Relaxed crystal structures

NdTm3S6 (P21/m), relaxed in r2SCAN:
{"group": "P2_1/m", "cell": {"a": 10.628, "b": 3.88, "c": 10.354, "beta": 90.57}, "sites": [["Tm", "2e", 0.4946, 0.25, 0.183], ["Tm", "2e", 0.9884, 0.25, 0.3088], ["Nd", "2e", 0.6965, 0.75, 0.5017], ["Tm", "2e", 0.1911, 0.75, 0.006], ["S", "2e", 0.6199, 0.75, 0.0528], ["S", "2e", 0.11, 0.75, 0.4429], ["S", "2e", 0.7323, 0.25, 0.2964], ["S", "2e", 0.226, 0.25, 0.1955], ["S", "2e", 0.4571, 0.75, 0.3629], ["S", "2e", 0.9547, 0.75, 0.1241]]}
